Relaxed structures from a DFT study of these cases:
- an O vacancy with 2 N in place of 2 O beside it near the interface of amorphous Al2O3 on bixbyite In2O3(001)
- an O vacancy near the interface of amorphous Al2O3 on bixbyite In2O3(001)

They can include metastable forms and reference structures, such as a clean host or a free molecule. Learned potentials proposed many of the starting structures, and made any amorphous part.

A periodic cell (Al44In48N2O135, charge +3, net moment 1 μB), relaxed in HSE06:
229
Lattice="10.1571 0 0 0 10.1571 0 0 0 26.5713" pbc="T T T"
O 8.84 6.443 0.021
O 6.539 4.13 0.102
O 3.902 9.561 0.327
O 2.002 4.569 0.35
In 2.716 7.857 0.976
In 7.911 2.761 1.108
In 0.108 5.008 1.128
In 0.245 9.912 1.091
In 5.331 0.623 1.223
In 7.641 7.811 1.182
In 2.746 2.816 1.268
In 5.379 5.477 1.277
O 9.327 1.292 2.08
O 1.229 6.48 2.143
O 6.324 9.135 2.131
O 4.248 4.065 2.241
O 4.026 6.82 2.323
O 1.737 9.206 2.406
O 3.696 1.348 2.541
O 8.77 4.156 2.484
O 6.826 6.366 2.536
O 9.103 8.711 2.491
O 6.537 1.764 2.604
O 1.398 3.644 2.707
In 7.826 0.138 3.31
In 2.687 5.25 3.296
In 0.482 7.754 3.641
In 4.935 2.66 3.747
In 10.01 2.657 3.672
In 5.549 7.755 3.657
In 2.707 0.127 3.974
In 7.795 5.191 4.053
O 4.021 8.68 4.743
O 8.774 1.22 4.85
O 1.363 1.636 4.806
O 6.464 3.628 4.824
O 9.128 6.756 4.786
O 6.817 9.147 4.85
O 3.666 4.085 4.894
O 1.735 6.301 4.864
O 9.203 3.968 5.248
O 6.326 6.383 5.228
O 1.28 9.048 5.19
O 4.134 1.278 5.263
In 0.164 0.405 6.167
In 2.7 2.622 6.174
In 7.789 2.607 6.19
In 5.232 4.821 6.198
In 0.173 5.504 6.17
In 2.686 7.694 6.167
In 7.769 7.699 6.172
In 5.245 9.887 6.179
O 6.373 1.247 7.166
O 1.258 3.936 7.17
O 4.097 6.333 7.152
O 9.213 9.013 7.168
O 1.729 1.164 7.542
O 6.784 3.997 7.544
O 8.733 6.248 7.526
O 3.672 9.08 7.506
O 9.114 1.602 7.601
O 4.029 3.558 7.639
O 1.35 6.704 7.617
O 6.437 8.642 7.616
In 2.671 5.104 8.34
In 7.798 0.026 8.353
In 0.503 2.546 8.68
In 5.564 2.556 8.691
In 4.894 7.634 8.664
In 9.947 7.645 8.697
In 7.778 5.083 9.024
In 2.671 10.149 9.02
O 4.037 1.53 9.817
O 9.107 3.468 9.823
O 6.416 6.638 9.806
O 6.812 1.091 9.906
O 1.723 3.938 9.938
O 3.632 6.173 9.881
O 1.332 8.589 9.852
O 8.747 9.056 9.965
O 1.212 1.154 10.307
O 6.376 3.855 10.303
O 9.181 6.251 10.28
O 4.101 8.925 10.252
In 5.218 5.397 11.145
In 5.244 0.277 11.163
In 2.656 2.432 11.196
In 7.794 2.461 11.199
In 0.139 4.686 11.171
In 2.658 7.595 11.167
In 7.766 7.582 11.209
In 0.175 9.758 11.314
O 4.096 3.794 12.144
O 6.374 8.927 12.207
O 1.166 6.204 12.262
O 9.23 1.109 12.457
O 8.804 3.852 12.537
O 4.006 6.606 12.523
O 3.629 0.939 12.566
O 6.448 1.516 12.62
O 6.724 6.195 12.582
O 1.396 3.404 12.712
O 9.129 8.472 12.717
O 1.708 8.88 12.67
In 2.671 5.088 13.165
In 7.745 10.016 13.395
In 4.789 2.384 13.551
In 10.05 2.533 13.821
In 5.407 7.678 13.753
In 7.718 4.951 13.872
In 0.451 7.52 13.855
In 3.186 9.469 14.071
O 6.197 3.429 14.807
O 3.644 4.541 14.854
O 8.978 6.277 14.981
O 7.213 8.464 15.006
O 1.912 6.539 15.131
O 7.783 0.846 15.267
O 8.787 3.583 15.3
O 6.067 6.063 15.268
N 3.787 1.242 15.41
O 0.642 1.609 15.528
O 1.318 8.996 15.501
Al 7.453 2.492 15.702
Al 5.192 4.599 15.703
Al 7.494 6.91 15.957
O 1.032 4.303 16.139
Al 2.605 5.141 16.19
Al 7.506 9.568 16.411
Al 0.481 0.07 16.505
N 3.627 1.477 16.513
Al 9.619 5.238 16.5
Al 1.573 7.549 16.659
Al 0.808 2.725 16.986
O 9.17 9.36 17.032
O 4.297 4.256 17.13
O 7.915 5.458 17.163
O 0.026 6.828 17.237
O 6.951 2.639 17.344
O 6.23 0.034 17.41
O 2.683 6.355 17.513
O 7.124 7.835 17.463
O 0.571 1.194 17.874
O 9.636 3.791 18.081
O 1.411 8.752 18.072
O 2.053 3.212 18.299
Al 9.796 8.268 18.439
Al 3.831 3.321 18.523
Al 7.828 3.712 18.455
Al 6.429 1.294 18.622
Al 7.473 6.477 18.661
Al 5.969 8.761 18.726
O 4.276 8.941 18.77
Al 2.683 5.999 19.227
O 4.788 1.984 19.292
Al 2.704 8.944 19.339
Al 0.751 3.784 19.389
O 7.013 4.913 19.418
Al 0.709 0.827 19.572
O 8.89 7.15 19.581
O 7.501 2.346 19.655
O 3.804 4.684 19.679
O 6.199 7.221 19.673
O 6.902 9.986 19.74
O 9.736 9.616 19.785
O 2.38 0.435 19.963
O 1.253 5.284 20.028
O 0.213 2.383 20.319
O 2.397 7.429 20.258
Al 3.96 1.128 20.798
Al 6.026 5.792 20.764
Al 8.282 9.799 20.825
Al 6.495 2.713 21.05
Al 8.641 6.924 21.378
Al 3.854 4.434 21.484
O 4.478 6.301 21.527
O 3.22 2.627 21.61
O 5.589 4.119 21.572
O 5.608 1.352 21.727
Al 1.655 6.363 21.678
Al 9.351 2.448 21.793
O 3.815 9.621 21.816
O 7.403 5.838 21.884
O 7.891 8.464 21.916
O 9.117 0.7 22.049
O 7.817 3.129 22.108
O 10.094 6.317 22.143
Al 4.042 7.839 22.269
O 2.424 4.844 22.425
O 0.196 3.562 22.659
Al 1.903 3.029 22.829
O 1.482 1.111 22.905
O 2.405 7.528 22.863
Al 2.941 0.135 23.198
Al 7.042 4.407 23.156
Al 0.034 0.191 23.443
Al 5.749 1.289 23.505
Al 10.018 5.127 23.52
Al 6.943 8.407 23.474
O 5.229 7.901 23.614
O 6.943 -0.001 24.009
O 0.108 8.689 23.976
O 4.129 1.038 24.122
O 6.157 2.884 24.099
O 8.484 4.801 24.247
O 6.162 5.521 24.197
O 7.971 7.487 24.524
O 1.781 3.306 24.609
O 0.958 5.992 24.622
Al 1.785 7.839 24.582
O 2.483 9.503 24.65
O 9.539 1.199 24.781
Al 4.877 6.489 24.939
O 4.155 4.712 25.313
Al 2.389 5.017 25.296
Al 7.986 0.473 25.402
Al 7.506 5.895 25.353
O 3.171 6.926 25.489
Al 9.474 7.9 25.452
Al 0.556 2.39 25.576
Al 5.307 3.376 25.576
Al 3.263 0.585 25.756
O 6.058 6.814 26.342
O 0.919 8.189 26.336
O 4.27 2.107 26.433
O 8.654 9.28 26.351
O 1.642 1.286 26.53
O 6.958 1.304 26.485
O 9.639 3.325 26.555

A periodic cell (Al44In48N2O135, charge +2), relaxed in HSE06:
229
Lattice="10.1571 0 0 0 10.1571 0 0 0 26.5713" pbc="T T T"
O 8.838 6.438 0.018
O 6.525 4.115 0.115
O 1.998 4.563 0.338
O 3.9 9.558 0.335
In 2.715 7.849 0.974
In 7.907 2.756 1.113
In 0.109 5.005 1.125
In 0.245 9.906 1.09
In 5.33 0.621 1.229
In 7.642 7.809 1.18
In 2.745 2.817 1.266
In 5.383 5.477 1.281
O 9.33 1.289 2.082
O 1.232 6.477 2.141
O 6.328 9.133 2.132
O 4.246 4.065 2.24
O 4.03 6.819 2.326
O 1.741 9.204 2.404
O 3.696 1.351 2.542
O 8.771 4.155 2.484
O 6.831 6.366 2.536
O 9.107 8.707 2.49
O 6.537 1.761 2.61
O 1.399 3.648 2.702
In 7.832 0.137 3.316
In 2.691 5.251 3.302
In 0.49 7.755 3.644
In 10.016 2.658 3.675
In 5.557 7.756 3.663
In 4.939 2.664 3.752
In 2.713 0.129 3.978
In 7.804 5.195 4.058
O 4.029 8.685 4.739
O 8.784 1.225 4.849
O 1.374 1.644 4.805
O 6.473 3.634 4.82
O 9.136 6.76 4.786
O 6.826 9.149 4.849
O 3.673 4.09 4.892
O 1.742 6.308 4.864
O 9.216 3.975 5.246
O 6.338 6.388 5.228
O 1.289 9.055 5.187
O 4.141 1.282 5.263
In 0.178 0.414 6.176
In 2.71 2.628 6.185
In 7.803 2.614 6.196
In 5.243 4.827 6.204
In 0.184 5.51 6.183
In 2.695 7.701 6.175
In 7.781 7.704 6.181
In 5.255 9.893 6.187
O 4.108 6.344 7.147
O 6.391 1.255 7.155
O 1.273 3.944 7.175
O 9.227 9.019 7.163
O 1.743 1.168 7.539
O 6.806 4.011 7.538
O 8.749 6.257 7.526
O 3.681 9.089 7.499
O 9.133 1.612 7.602
O 4.049 3.573 7.629
O 1.362 6.713 7.617
O 6.447 8.652 7.611
In 7.815 0.032 8.36
In 2.689 5.114 8.355
In 0.524 2.55 8.698
In 5.585 2.568 8.692
In 4.906 7.639 8.675
In 9.966 7.656 8.714
In 2.691 0.002 9.031
In 7.796 5.093 9.036
O 4.055 1.545 9.78
O 9.133 3.486 9.826
O 6.438 6.648 9.796
O 6.831 1.107 9.893
O 1.748 3.944 9.939
O 3.651 6.189 9.884
O 1.356 8.598 9.863
O 8.77 9.063 9.958
O 4.123 8.933 10.24
O 1.237 1.167 10.307
O 6.396 3.866 10.292
O 9.207 6.261 10.279
In 5.269 0.287 11.157
In 2.698 2.442 11.208
In 7.818 2.473 11.202
In 0.171 4.704 11.186
In 5.241 5.407 11.161
In 2.682 7.62 11.201
In 7.783 7.594 11.221
In 0.203 9.769 11.335
O 4.128 3.807 12.16
O 6.396 8.943 12.202
O 1.198 6.219 12.272
O 9.238 1.129 12.429
O 3.675 0.937 12.478
O 8.82 3.876 12.541
O 4.027 6.617 12.527
O 6.487 1.534 12.612
O 6.749 6.203 12.557
O 1.42 3.427 12.715
O 9.148 8.491 12.709
O 1.726 8.899 12.697
In 2.707 5.1 13.195
In 7.762 10.035 13.402
In 4.839 2.379 13.581
In 10.047 2.566 13.805
In 5.394 7.721 13.774
In 7.735 4.984 13.884
In 0.447 7.519 13.882
In 3.199 9.572 14.104
O 6.279 3.488 14.834
O 3.712 4.603 14.89
O 8.998 6.29 14.975
O 7.252 8.496 15.005
N 3.615 1.394 15.191
O 6.081 6.129 15.236
O 1.884 6.476 15.151
O 7.793 0.873 15.285
O 8.841 3.63 15.339
O 0.591 1.498 15.396
O 1.214 8.905 15.532
Al 7.512 2.53 15.737
Al 5.258 4.649 15.73
N 3.068 2.002 16.042
Al 7.534 6.926 15.952
O 1.11 4.172 16.22
Al 2.612 5.125 16.186
Al 0.372 0.045 16.414
Al 7.473 9.586 16.415
Al 9.605 5.086 16.593
Al 1.529 7.487 16.682
Al 1.395 2.47 16.8
O 7.846 5.476 17.131
O 9.124 9.356 17.073
O 4.457 4.28 17.198
O 10.15 6.762 17.257
O 6.193 0.046 17.413
O 7.014 2.612 17.386
O 2.687 6.313 17.526
O 7.086 7.845 17.462
O 0.698 1.146 17.779
O 1.405 8.649 18.13
O 9.557 3.982 18.2
O 2.166 3.166 18.369
Al 9.784 8.231 18.44
Al 7.825 3.709 18.523
Al 6.453 1.29 18.628
Al 3.929 3.392 18.581
Al 7.426 6.465 18.64
Al 5.958 8.761 18.721
O 4.269 8.963 18.8
Al 2.702 5.99 19.241
O 4.818 1.993 19.311
Al 0.761 3.774 19.308
O 6.947 4.908 19.423
Al 2.695 8.916 19.357
Al 0.728 0.819 19.499
O 8.849 7.145 19.579
O 7.514 2.33 19.705
O 3.875 4.737 19.735
O 6.166 7.219 19.678
O 6.911 9.978 19.732
O 9.741 9.623 19.76
O 2.378 0.416 19.97
O 1.304 5.24 20.043
O 0.215 2.363 20.252
O 2.443 7.403 20.299
Al 3.949 1.117 20.79
Al 6.001 5.786 20.764
Al 8.296 9.79 20.807
Al 6.482 2.692 21.077
Al 8.629 6.912 21.366
Al 3.862 4.436 21.535
O 3.223 2.623 21.618
O 5.594 4.102 21.624
O 4.494 6.284 21.606
O 5.596 1.33 21.742
Al 9.342 2.447 21.718
Al 1.657 6.338 21.677
O 3.806 9.613 21.832
O 7.391 5.832 21.882
O 7.898 8.462 21.915
O 9.115 0.702 22.033
O 7.816 3.113 22.123
O 10.09 6.306 22.129
Al 4.029 7.835 22.281
O 2.422 4.835 22.467
O 0.188 3.548 22.614
Al 1.886 3.015 22.817
O 1.48 1.106 22.916
O 2.392 7.515 22.874
Al 7.034 4.401 23.146
Al 2.935 0.132 23.206
Al 0.018 0.199 23.429
Al 5.743 1.277 23.515
Al 10.016 5.108 23.5
Al 6.942 8.402 23.465
O 5.225 7.905 23.629
O 0.103 8.698 23.977
O 6.94 10.147 24.015
O 4.123 1.033 24.135
O 6.157 2.868 24.114
O 8.485 4.795 24.239
O 6.163 5.51 24.206
O 7.969 7.484 24.52
O 1.748 3.303 24.599
O 0.94 5.988 24.619
Al 1.779 7.834 24.581
O 2.486 9.492 24.658
O 9.53 1.193 24.784
Al 4.874 6.484 24.934
O 4.142 4.702 25.295
Al 2.376 5.009 25.278
Al 7.511 5.893 25.342
Al 7.982 0.465 25.404
Al 9.473 7.896 25.445
O 3.165 6.918 25.492
Al 0.543 2.382 25.575
Al 5.299 3.373 25.576
Al 3.259 0.578 25.761
O 6.056 6.807 26.342
O 0.915 8.183 26.336
O 4.266 2.103 26.439
O 8.652 9.271 26.352
O 1.638 1.283 26.53
O 6.96 1.29 26.498
O 9.632 3.318 26.56

A periodic cell (Al44In48N2O135, charge +1, net moment 1 μB), relaxed in HSE06:
229
Lattice="10.1571 0 0 0 10.1571 0 0 0 26.5713" pbc="T T T"
O 9.576 3.199 0.013
O 6.435 3.965 0.199
O 1.939 4.487 0.241
O 3.858 9.48 0.356
In 2.667 7.779 0.943
In 7.859 2.671 1.136
In 0.08 4.932 1.09
In 7.602 7.751 1.142
In 0.203 9.842 1.077
In 2.7 2.785 1.229
In 5.276 0.566 1.253
In 5.346 5.423 1.272
O 9.298 1.232 2.128
O 1.176 6.423 2.146
O 6.299 9.087 2.139
O 4.169 4.044 2.252
O 3.986 6.791 2.324
O 1.693 9.166 2.423
O 8.719 4.124 2.502
O 6.776 6.344 2.539
O 9.052 8.661 2.482
O 3.637 1.338 2.558
O 6.473 1.721 2.647
O 1.35 3.622 2.677
In 7.801 0.116 3.337
In 2.625 5.242 3.314
In 0.45 7.752 3.646
In 9.95 2.676 3.692
In 5.488 7.765 3.664
In 4.882 2.675 3.769
In 2.627 0.157 3.996
In 7.757 5.221 4.068
O 9.069 6.812 4.825
O 3.971 8.725 4.767
O 8.705 1.274 4.896
O 1.309 1.699 4.851
O 6.399 3.678 4.856
O 3.615 4.135 4.924
O 1.691 6.353 4.886
O 6.751 9.195 4.871
O 6.279 6.438 5.247
O 1.207 9.112 5.217
O 4.06 1.337 5.296
O 9.158 4.032 5.279
In 0.105 0.494 6.233
In 2.637 2.707 6.232
In 7.73 2.697 6.244
In 5.17 4.903 6.244
In 0.108 5.591 6.223
In 2.622 7.781 6.209
In 7.706 7.784 6.215
In 5.186 9.966 6.212
O 6.29 1.361 7.232
O 1.206 4.049 7.22
O 4.043 6.442 7.206
O 9.121 9.134 7.207
O 1.65 1.296 7.6
O 6.739 4.121 7.599
O 8.67 6.363 7.583
O 1.274 6.823 7.65
O 6.359 8.758 7.643
O 3.59 9.207 7.552
O 9.05 1.735 7.68
O 3.97 3.673 7.691
In 7.689 0.179 8.43
In 2.615 5.248 8.413
In 4.802 7.799 8.742
In 0.421 2.718 8.778
In 5.517 2.707 8.788
In 9.872 7.785 8.756
In 2.626 0.178 9.095
In 7.694 5.259 9.116
O 3.97 1.732 9.926
O 6.328 6.832 9.871
O 1.244 8.78 9.864
O 6.725 1.289 10.038
O 9.03 3.671 9.952
O 1.631 4.154 9.982
O 3.549 6.387 9.957
O 8.634 9.218 9.969
O 4.032 9.156 10.326
O 1.197 1.38 10.365
O 6.297 4.07 10.358
O 9.088 6.46 10.37
In 2.585 7.827 11.25
In 2.641 2.715 11.294
In 0.053 4.904 11.296
In 5.133 5.607 11.272
In 7.62 7.83 11.304
In 0.049 10.012 11.28
In 5.129 0.526 11.356
In 7.661 2.743 11.369
O 4.051 4.035 12.211
O 9.109 1.415 12.357
O 1.109 6.448 12.357
O 6.187 9.138 12.387
O 6.647 6.424 12.624
O 1.607 9.184 12.611
O 1.296 3.678 12.713
O 3.909 6.884 12.654
O 9 8.841 12.679
O 3.569 1.278 12.769
O 6.314 1.789 12.833
O 8.7 4.154 12.782
In 2.626 5.314 13.362
In 7.638 0.18 13.456
In 10.055 2.677 13.844
In 0.322 7.768 13.826
In 4.703 2.708 14.014
In 5.323 7.686 13.996
In 7.718 5.402 14.116
In 2.639 10.148 14.175
O 3.666 4.349 14.818
O 8.688 7.156 14.79
O 8.803 1.165 15.146
O 1.275 1.516 15.057
O 6.559 3.415 15.14
O 6.66 9.324 15.146
O 1.99 6.404 15.227
O 6.062 6.065 15.265
N 3.88 8.745 15.348
O 1.108 9.044 15.309
O 9.181 3.829 15.555
N 3.976 1.43 15.824
Al 7.927 2.556 15.875
Al 7.929 8.269 15.979
Al 0.091 0.216 16.06
Al 5.06 9.966 16.082
Al 6.014 4.681 16.343
Al 2.982 5.05 16.29
Al 2.445 7.779 16.307
O 1.523 4.01 16.515
Al 2.062 2.204 16.641
Al 10.043 4.729 16.881
O 9.204 9.132 16.866
O 4.571 4.049 17.088
O 9.633 6.394 17.332
O 7.094 7.636 17.341
O 0.843 1.072 17.448
O 7.455 4.76 17.426
O 7.422 2.074 17.473
O 3.213 6.348 17.471
O 5.73 9.942 17.66
O 1.601 8.419 17.826
Al 9.986 8.048 18.23
Al 7.862 6.323 18.272
O 2.534 2.738 18.398
O 9.742 3.856 18.442
Al 4.231 3.227 18.578
Al 7.987 3.346 18.647
Al 6.67 0.897 18.706
Al 6.056 8.324 18.668
O 4.306 8.127 18.991
Al 0.905 0.683 19.202
Al 3.699 6.372 19.302
Al 2.66 8.673 19.257
O 5.104 1.854 19.375
Al 1.142 3.5 19.362
O 6.391 6.608 19.352
O 9.949 9.476 19.52
O 4.266 4.63 19.625
O 8.96 7.093 19.55
O 7.054 9.531 19.623
O 2.58 0.218 19.673
O 6.836 4.011 19.755
O 7.869 1.81 19.87
O 0.414 2.083 20.147
O 2.23 7.218 20.138
O 1.862 4.734 20.31
Al 6.013 5.399 20.632
Al 8.504 9.557 20.655
Al 4.01 0.983 20.751
Al 6.46 2.654 20.925
O 4.466 6.409 21.125
Al 8.634 6.715 21.283
Al 9.23 2.232 21.439
Al 3.672 4.189 21.354
O 3.128 2.426 21.465
Al 1.719 6.118 21.544
O 5.601 1.234 21.702
O 5.421 3.989 21.795
O 7.367 5.649 21.791
O 7.979 8.295 21.844
O 3.787 9.522 21.775
O 9.204 0.488 21.923
O 10.13 6.084 21.986
O 7.755 2.919 22.116
Al 4.053 7.749 22.197
O 0.138 3.358 22.4
O 2.55 4.664 22.665
Al 1.814 2.853 22.756
O 2.437 7.342 22.766
O 1.506 0.981 22.941
Al 6.989 4.221 23.117
Al 2.965 0.033 23.185
Al 0.013 0.097 23.379
Al 10.034 4.912 23.381
Al 6.983 8.287 23.365
Al 5.77 1.197 23.459
O 5.268 7.725 23.502
O 0.148 8.596 23.944
O 6.93 10.021 23.97
O 4.139 0.947 24.11
O 6.195 2.727 24.182
O 8.502 4.676 24.171
O 6.181 5.373 24.21
O 1.578 3.212 24.535
O 0.896 5.908 24.534
O 7.995 7.397 24.465
Al 1.798 7.692 24.468
O 2.557 9.333 24.613
O 9.483 1.071 24.744
Al 4.869 6.335 24.902
Al 2.344 4.889 25.141
O 4.124 4.576 25.303
Al 7.561 5.819 25.251
Al 7.939 0.353 25.378
O 3.161 6.799 25.413
Al 9.506 7.793 25.404
Al 0.457 2.272 25.553
Al 5.276 3.256 25.587
Al 3.238 0.468 25.736
O 6.051 6.715 26.311
O 0.915 8.106 26.328
O 8.646 9.161 26.319
O 4.216 1.996 26.439
O 6.952 1.143 26.539
O 1.591 1.185 26.49
O 8.825 6.348 26.559

A periodic cell (Al44In48N2O135, charge +1, net moment 1 μB), relaxed in HSE06:
229
Lattice="10.1571 0 0 0 10.1571 0 0 0 26.5713" pbc="T T T"
O 9.628 3.205 0.014
O 8.848 6.351 0
O 6.465 3.976 0.21
O 1.983 4.493 0.3
O 3.885 9.472 0.375
In 2.682 7.783 0.958
In 7.895 2.681 1.14
In 0.103 4.937 1.11
In 0.226 9.843 1.093
In 7.627 7.757 1.158
In 5.3 0.573 1.264
In 2.722 2.773 1.26
In 5.369 5.43 1.287
O 9.322 1.242 2.126
O 6.32 9.094 2.138
O 1.192 6.431 2.161
O 4.193 4.048 2.256
O 4.006 6.796 2.332
O 1.716 9.174 2.437
O 8.739 4.137 2.501
O 6.795 6.357 2.542
O 9.071 8.674 2.493
O 3.663 1.339 2.567
O 6.495 1.733 2.65
O 1.368 3.628 2.695
In 7.82 0.132 3.339
In 2.641 5.254 3.321
In 9.961 2.691 3.7
In 0.469 7.767 3.656
In 5.499 7.784 3.666
In 4.905 2.688 3.775
In 2.638 0.173 4.005
In 7.773 5.24 4.07
O 1.321 1.716 4.846
O 6.412 3.709 4.842
O 9.078 6.831 4.819
O 3.981 8.745 4.768
O 8.716 1.298 4.887
O 3.631 4.157 4.919
O 1.705 6.372 4.892
O 6.759 9.217 4.862
O 6.285 6.464 5.241
O 1.216 9.132 5.22
O 4.066 1.363 5.293
O 9.172 4.056 5.278
In 0.114 0.518 6.228
In 2.644 2.737 6.225
In 7.735 2.726 6.234
In 5.173 4.938 6.237
In 0.114 5.623 6.225
In 2.628 7.807 6.214
In 7.712 7.81 6.207
In 5.191 9.992 6.201
O 6.29 1.395 7.197
O 1.218 4.087 7.212
O 4.048 6.477 7.208
O 9.127 9.158 7.186
O 3.589 9.246 7.549
O 1.655 1.333 7.58
O 6.737 4.157 7.572
O 8.674 6.398 7.569
O 6.357 8.787 7.624
O 9.054 1.758 7.656
O 3.963 3.716 7.678
O 1.276 6.858 7.654
In 7.688 0.208 8.4
In 2.617 5.289 8.42
In 0.414 2.768 8.744
In 4.796 7.847 8.736
In 5.507 2.743 8.758
In 9.871 7.82 8.755
In 2.627 0.226 9.085
In 7.687 5.301 9.092
O 6.332 6.884 9.848
O 3.953 1.793 9.912
O 9.026 3.734 9.866
O 1.244 8.825 9.866
O 8.625 9.248 9.932
O 6.714 1.329 9.972
O 1.615 4.215 9.993
O 3.548 6.443 9.961
O 1.185 1.429 10.311
O 6.258 4.114 10.317
O 4.028 9.204 10.327
O 9.093 6.505 10.361
In 5.145 5.67 11.245
In 0.025 10.084 11.236
In 5.145 0.584 11.318
In 2.575 2.761 11.275
In 7.685 2.785 11.285
In 0.01 4.937 11.318
In 2.574 7.889 11.262
In 7.617 7.853 11.296
O 4.006 4.136 12.214
O 9.114 1.477 12.265
O 1.11 6.498 12.394
O 6.188 9.201 12.37
O 6.643 6.423 12.613
O 8.972 8.897 12.605
O 1.595 9.281 12.621
O 3.562 1.41 12.693
O 6.354 1.853 12.726
O 1.25 3.712 12.744
O 8.62 4.188 12.653
O 3.862 6.911 12.663
In 2.589 5.331 13.374
In 7.679 0.263 13.459
In 0.25 7.886 13.736
In 4.779 2.914 13.776
In 9.89 2.761 13.906
In 5.339 7.735 13.885
In 2.638 0.219 14.134
In 7.687 5.328 14.204
O 8.745 7.129 14.726
O 8.992 1.069 14.964
O 3.633 4.472 14.968
O 1.605 1.834 15.131
O 6.35 3.808 15.069
O 6.742 9.162 15.069
N 5.16 1.369 15.274
O 9.242 4.235 15.28
O 6.042 6.343 15.29
N 3.783 8.932 15.29
O 1.002 9.237 15.271
O 1.969 6.618 15.401
Al 7.909 8.081 15.95
Al 5.267 9.801 15.916
Al 9.998 0.192 16.111
Al 2.24 8.214 16.102
Al 6.198 2.517 16.259
Al 2.767 5.293 16.259
Al 5.55 5.067 16.435
O 1.388 4.261 16.663
Al 1.586 2.449 16.763
Al 9.85 4.865 16.772
O 9.094 9.055 16.889
O 4.953 3.389 17.16
O 9.435 6.459 17.341
O 7.236 4.834 17.379
O 4.023 5.779 17.398
O 7.019 7.615 17.361
O 0.598 1.101 17.462
O 7.245 1.988 17.561
O 5.66 9.907 17.587
O 1.542 8.295 17.799
O 9.575 3.792 18.241
Al 7.746 6.31 18.293
Al 9.838 8.041 18.269
O 2.378 2.718 18.36
Al 7.829 3.449 18.383
Al 4.111 3.06 18.642
Al 5.954 8.317 18.567
Al 6.535 0.779 18.779
O 4.248 8.058 18.809
Al 0.8 0.637 19.229
Al 2.624 8.546 19.22
Al 0.909 3.527 19.293
Al 4.103 6.285 19.316
O 6.167 6.422 19.277
O 4.963 1.668 19.425
O 9.811 9.457 19.52
O 8.828 7.039 19.574
O 6.854 9.362 19.645
O 2.463 0.097 19.675
O 4.153 4.443 19.721
O 6.912 3.83 19.794
O 7.741 1.383 20.07
O 0.302 2.082 20.131
O 2.448 7.074 20.128
O 1.435 4.8 20.193
Al 6.149 5.291 20.709
Al 8.311 9.763 20.664
Al 4.009 0.881 20.808
Al 6.577 2.497 21.005
O 4.641 6.33 21.178
Al 8.667 6.798 21.337
O 3.171 2.346 21.521
Al 3.846 4.045 21.459
Al 1.717 6.03 21.453
Al 9.34 2.211 21.58
O 5.601 1.179 21.789
O 7.476 5.622 21.799
O 3.792 9.461 21.785
O 5.56 3.907 21.852
O 7.933 8.365 21.857
O 9.272 0.471 21.995
O 10.154 6.161 22.051
O 7.843 2.873 22.175
Al 4.078 7.665 22.189
O 0.198 3.359 22.501
O 2.582 4.616 22.513
Al 1.872 2.838 22.797
O 2.468 7.267 22.752
O 1.546 0.959 22.984
Al 7.054 4.171 23.18
Al 2.994 10.138 23.213
Al 0.065 0.053 23.425
Al 10.052 4.953 23.396
Al 6.986 8.296 23.393
Al 5.779 1.164 23.535
O 5.272 7.714 23.531
O 0.186 8.549 23.969
O 6.946 10.013 24.028
O 4.149 0.908 24.152
O 6.227 2.706 24.221
O 8.539 4.67 24.211
O 6.218 5.365 24.205
Al 1.83 7.637 24.445
O 8.02 7.395 24.471
O 1.699 3.193 24.577
O 0.958 5.864 24.555
O 2.574 9.286 24.636
O 9.534 1.054 24.779
Al 4.9 6.331 24.904
Al 2.387 4.886 25.22
O 4.16 4.564 25.289
Al 7.578 5.826 25.271
Al 7.976 0.36 25.407
O 3.185 6.774 25.436
Al 9.526 7.796 25.435
Al 0.514 2.272 25.562
Al 5.302 3.247 25.621
Al 3.248 0.446 25.759
O 6.077 6.707 26.312
O 8.662 9.159 26.337
O 0.922 8.103 26.371
O 1.625 1.173 26.51
O 4.242 1.992 26.458
O 6.983 1.158 26.553
